Relaxed structures: R-3m Sr2NI(0001) on Fd-3m C(111)

6 cells of Sr2NI(0001) on 14 of C(111), with [1-100] along [2-31]; the film is strained by −4.0% and −4.0% in the plane and +2.2% along its normal. The learned potential PET-MAD placed the film on the substrate, for up to three pairs of terminations. DFT then relaxed up to 6 Å on each side of the interface, with the rest of the substrate held and the rest of the film rigid, and the same atoms of each slab alone.

The interface (196 C, 14 H, 18 I, 18 N and 36 Sr atoms), relaxed in r2SCAN+rVV10:
282
Lattice="-1.2582 6.5379 0 -11.324 -2.1793 0 0 0 56" pbc="T T F"
H -10.064 -1.453 7.598
H -7.548 -1.453 7.598
H -11.322 0.726 7.598
H -8.806 0.726 7.598
H -6.29 0.726 7.598
H -3.773 0.726 7.598
H -1.257 0.726 7.598
H -10.064 2.905 7.598
H -7.548 2.905 7.598
H -5.031 2.905 7.598
H -2.515 2.905 7.598
H -6.29 5.085 7.598
H -3.773 5.085 7.598
H -1.257 5.085 7.598
C -10.065 -1.453 8.698
C -7.549 -1.453 8.698
C -11.324 0.726 8.698
C -8.807 0.726 8.698
C -6.291 0.726 8.698
C -3.774 0.726 8.698
C -1.258 0.726 8.698
C -10.065 2.905 8.698
C -7.549 2.905 8.698
C -5.032 2.905 8.698
C -2.516 2.905 8.698
C -6.291 5.085 8.698
C -3.774 5.085 8.698
C -1.258 5.085 8.698
C -11.323 -0.727 9.182
C -8.807 -0.727 9.182
C -6.29 -0.727 9.182
C -10.065 1.452 9.182
C -7.549 1.452 9.182
C -5.032 1.452 9.182
C -2.516 1.452 9.182
C -11.323 3.632 9.182
C -8.807 3.632 9.182
C -6.291 3.631 9.182
C -3.774 3.632 9.182
C -1.258 3.631 9.182
C -5.032 5.811 9.182
C -2.516 5.811 9.182
C -11.324 -0.727 10.724
C -8.807 -0.727 10.724
C -6.291 -0.727 10.724
C -3.775 -0.727 10.724
C -10.066 1.453 10.724
C -7.549 1.452 10.724
C -5.033 1.453 10.724
C -2.516 1.452 10.724
C -11.324 3.632 10.724
C -8.807 3.632 10.724
C -6.291 3.632 10.724
C -3.775 3.632 10.724
C -1.258 3.632 10.724
C -2.516 5.811 10.724
C -10.066 -0.001 11.237
C -7.549 -0.001 11.237
C -5.033 -0.001 11.237
C -2.516 -0.001 11.237
C 0 0 11.237
C -11.324 2.179 11.237
C -8.807 2.179 11.237
C -6.291 2.179 11.237
C -3.774 2.179 11.237
C -1.258 2.179 11.237
C -10.066 4.358 11.237
C -7.549 4.358 11.237
C -5.033 4.358 11.237
C -2.516 4.358 11.237
C -10.066 0 12.774
C -7.549 0 12.774
C -5.033 0 12.774
C -2.517 0 12.774
C 0 0 12.774
C -11.324 2.179 12.774
C -8.808 2.179 12.774
C -6.291 2.179 12.774
C -3.775 2.179 12.774
C -1.258 2.179 12.774
C -10.066 4.359 12.774
C -7.549 4.359 12.774
C -5.033 4.359 12.774
C -2.517 4.359 12.774
C -10.066 -1.453 13.288
C -7.549 -1.453 13.288
C -11.324 0.726 13.288
C -8.808 0.726 13.288
C -6.291 0.726 13.288
C -3.775 0.726 13.288
C -1.258 0.726 13.288
C -10.066 2.906 13.288
C -7.549 2.906 13.288
C -5.033 2.906 13.288
C -2.517 2.906 13.288
C -6.291 5.085 13.288
C -3.775 5.085 13.288
C -1.258 5.085 13.288
C -10.066 -1.453 14.829
C -7.549 -1.453 14.829
C -11.324 0.726 14.829
C -8.808 0.726 14.829
C -6.291 0.726 14.829
C -3.775 0.726 14.829
C -1.258 0.726 14.829
C -10.066 2.906 14.829
C -7.549 2.906 14.829
C -5.033 2.906 14.829
C -2.517 2.906 14.829
C -6.291 5.085 14.829
C -3.775 5.085 14.829
C -1.258 5.085 14.829
C -11.324 -0.726 15.342
C -8.808 -0.726 15.342
C -6.291 -0.726 15.342
C -3.775 -0.726 15.342
C -10.066 1.453 15.342
C -7.549 1.453 15.342
C -5.033 1.453 15.342
C -2.517 1.453 15.342
C -11.324 3.632 15.342
C -8.808 3.632 15.342
C -6.291 3.632 15.342
C -3.775 3.632 15.342
C -1.258 3.632 15.342
C -2.517 5.811 15.342
C -11.324 -0.726 16.884
C -8.808 -0.726 16.884
C -6.291 -0.726 16.884
C -3.775 -0.726 16.884
C -10.066 1.453 16.884
C -7.549 1.453 16.884
C -5.033 1.453 16.884
C -2.517 1.453 16.884
C -11.324 3.632 16.884
C -8.808 3.632 16.884
C -6.291 3.632 16.884
C -3.775 3.632 16.884
C -1.258 3.632 16.884
C -2.517 5.811 16.884
C -10.066 0 17.397
C -7.549 0 17.397
C -5.033 0 17.397
C -2.517 0 17.397
C 0 0 17.397
C -11.324 2.179 17.397
C -8.808 2.179 17.397
C -6.291 2.179 17.397
C -3.775 2.179 17.397
C -1.258 2.179 17.397
C -10.066 4.359 17.397
C -7.549 4.359 17.397
C -5.033 4.359 17.397
C -2.517 4.359 17.397
C -10.064 0 18.942
C -2.517 0.002 18.94
C -11.324 2.182 18.949
C -8.81 2.178 18.946
C -6.293 2.183 18.946
C -3.776 2.181 18.947
C -1.259 2.178 18.944
C -7.549 -0.001 18.953
C -5.032 0.001 18.95
C 0.001 0 18.959
C -10.065 4.361 18.969
C -7.553 4.363 18.965
C -5.035 4.362 18.958
C -2.515 4.36 18.965
C -10.07 -1.444 19.448
C -7.551 -1.45 19.441
C -11.321 0.729 19.433
C -8.812 0.728 19.435
C -6.289 0.733 19.439
C -3.772 0.729 19.429
C -1.262 0.725 19.433
C -5.035 2.904 19.448
C -2.518 2.901 19.439
C -6.293 5.088 19.441
C -3.776 5.092 19.449
C -10.065 2.898 19.454
C -7.552 2.903 19.453
C -1.254 5.085 19.453
C -11.339 0.722 21.029
C -8.797 0.717 21.04
C -3.777 0.728 21.05
C -1.25 0.727 21.035
C -6.292 0.727 21.067
C -10.067 2.917 21.096
C -7.553 2.911 21.096
C -5.029 2.916 21.073
C -6.291 5.09 21.144
C -3.777 5.085 21.102
C -10.065 -1.453 21.167
C -7.548 -1.453 21.174
C -2.518 2.912 21.151
C -1.253 5.087 21.156
C -11.331 -0.724 21.402
C -8.804 -0.724 21.422
C -6.291 -0.717 21.407
C -3.774 -0.718 21.41
C -10.069 1.445 21.382
C -7.55 1.45 21.411
C -2.511 1.45 21.374
C -5.033 1.458 21.393
C -6.29 3.636 21.421
C -3.777 3.637 21.441
C -1.258 3.629 21.42
C -2.516 5.82 21.405
C -11.318 3.637 21.483
C -8.809 3.634 21.455
I -10.194 1.178 23.808
I -2.162 0.259 23.889
I -6.129 2.077 23.876
Sr -8.006 0.503 26.182
Sr -0.496 1.862 26.25
Sr -10.572 3.351 26.204
Sr -4.233 1.15 26.308
Sr -6.756 4.09 26.276
Sr -3.021 4.761 26.325
N -9.71 -1.017 27.549
N -5.939 -0.282 27.602
N -8.467 2.645 27.569
N -4.686 3.347 27.649
N -0.905 4.069 27.569
N -2.151 0.408 27.73
Sr -10.127 1.166 28.901
Sr -6.373 1.892 28.948
Sr -8.89 4.813 28.912
Sr -2.574 2.601 28.988
Sr -5.109 5.518 29
Sr -1.309 6.242 28.961
I -8.053 0.426 31.535
I -4.278 1.152 31.535
I -0.503 1.879 31.535
I -10.569 3.332 31.535
I -6.794 4.058 31.535
I -3.02 4.785 31.535
Sr -9.732 -1.027 34.124
Sr -5.957 -0.3 34.124
Sr -2.182 0.426 34.124
Sr -8.473 2.605 34.124
Sr -4.699 3.332 34.124
Sr -0.924 4.058 34.124
N -10.151 1.152 35.473
N -6.376 1.879 35.473
N -2.601 2.605 35.473
N -8.892 4.785 35.473
N -5.118 5.511 35.473
N -1.343 6.237 35.473
Sr -8.053 0.426 36.824
Sr -4.279 1.153 36.824
Sr -0.504 1.879 36.824
Sr -10.57 3.332 36.824
Sr -6.795 4.058 36.824
Sr -3.021 4.785 36.824
I -9.73 -1.027 39.414
I -5.955 -0.301 39.414
I -2.181 0.426 39.414
I -8.472 2.605 39.414
I -4.697 3.332 39.414
I -0.923 4.058 39.414
Sr -10.153 1.163 41.976
Sr -6.378 1.89 41.976
Sr -2.603 2.616 41.976
Sr -8.89 4.775 41.99
Sr -5.116 5.502 41.99
Sr -1.341 6.228 41.99
N -8.054 0.408 43.315
N -4.279 1.134 43.315
N -0.504 1.861 43.315
N -10.577 3.354 43.334
N -6.803 4.08 43.334
N -3.028 4.806 43.334
Sr -9.737 -0.991 44.667
Sr -5.963 -0.264 44.667
Sr -2.188 0.462 44.667
Sr -8.464 2.561 44.703
Sr -4.69 3.288 44.703
Sr -0.915 4.014 44.703
I -10.147 1.155 47.13
I -6.372 1.881 47.13
I -2.598 2.608 47.13

The strained slab of R-3m Sr2NI(0001) alone (18 I, 18 N and 36 Sr atoms), relaxed in r2SCAN+rVV10:
72
Lattice="-1.2582 6.5379 0 -11.324 -2.1793 0 0 0 38.4" pbc="T T F"
I -2.418 0.085 7.538
I -10.639 1.071 7.512
I -6.464 1.885 7.513
Sr -8.341 0.377 9.909
Sr -4.527 1.004 10.001
Sr -0.796 1.722 9.998
Sr -10.871 3.175 10
Sr -7.034 3.914 10.004
Sr -3.298 4.661 10.07
N -10.009 -1.155 11.304
N -6.231 -0.426 11.304
N -8.753 2.495 11.319
N -1.199 3.933 11.35
N -4.976 3.207 11.354
N -2.452 0.269 11.481
Sr -9.172 4.679 12.643
Sr -10.42 1.015 12.672
Sr -6.653 1.741 12.675
Sr -2.872 2.462 12.722
Sr -5.401 5.381 12.727
Sr -1.607 6.11 12.724
I -8.327 0.296 15.278
I -4.553 1.022 15.278
I -0.778 1.749 15.278
I -10.844 3.202 15.278
I -7.069 3.928 15.278
I -3.294 4.654 15.278
Sr -10.006 -1.157 17.868
Sr -6.232 -0.43 17.868
Sr -2.457 0.296 17.868
Sr -8.748 2.475 17.868
Sr -4.973 3.202 17.868
Sr -1.199 3.928 17.868
N -10.425 1.022 19.216
N -6.651 1.749 19.216
N -2.876 2.475 19.216
N -9.167 4.655 19.216
N -5.392 5.381 19.216
N -1.618 6.107 19.216
Sr -8.328 0.296 20.567
Sr -4.553 1.023 20.567
Sr -0.779 1.749 20.567
Sr -10.845 3.202 20.567
Sr -7.07 3.928 20.567
Sr -3.295 4.655 20.567
I -10.005 -1.157 23.158
I -6.23 -0.431 23.158
I -2.455 0.296 23.158
I -8.747 2.475 23.158
I -4.972 3.202 23.158
I -1.197 3.928 23.158
Sr -10.427 1.034 25.719
Sr -6.653 1.76 25.719
Sr -2.878 2.486 25.719
Sr -9.165 4.645 25.733
Sr -5.39 5.372 25.733
Sr -1.616 6.098 25.733
N -8.329 0.278 27.059
N -4.554 1.004 27.059
N -0.779 1.731 27.059
N -10.852 3.224 27.077
N -7.077 3.95 27.077
N -3.303 4.676 27.077
Sr -10.012 -1.121 28.41
Sr -6.237 -0.394 28.41
Sr -2.463 0.332 28.41
Sr -8.739 2.431 28.446
Sr -4.964 3.158 28.446
Sr -1.19 3.884 28.446
I -10.422 1.025 30.873
I -6.647 1.751 30.873
I -2.872 2.478 30.873
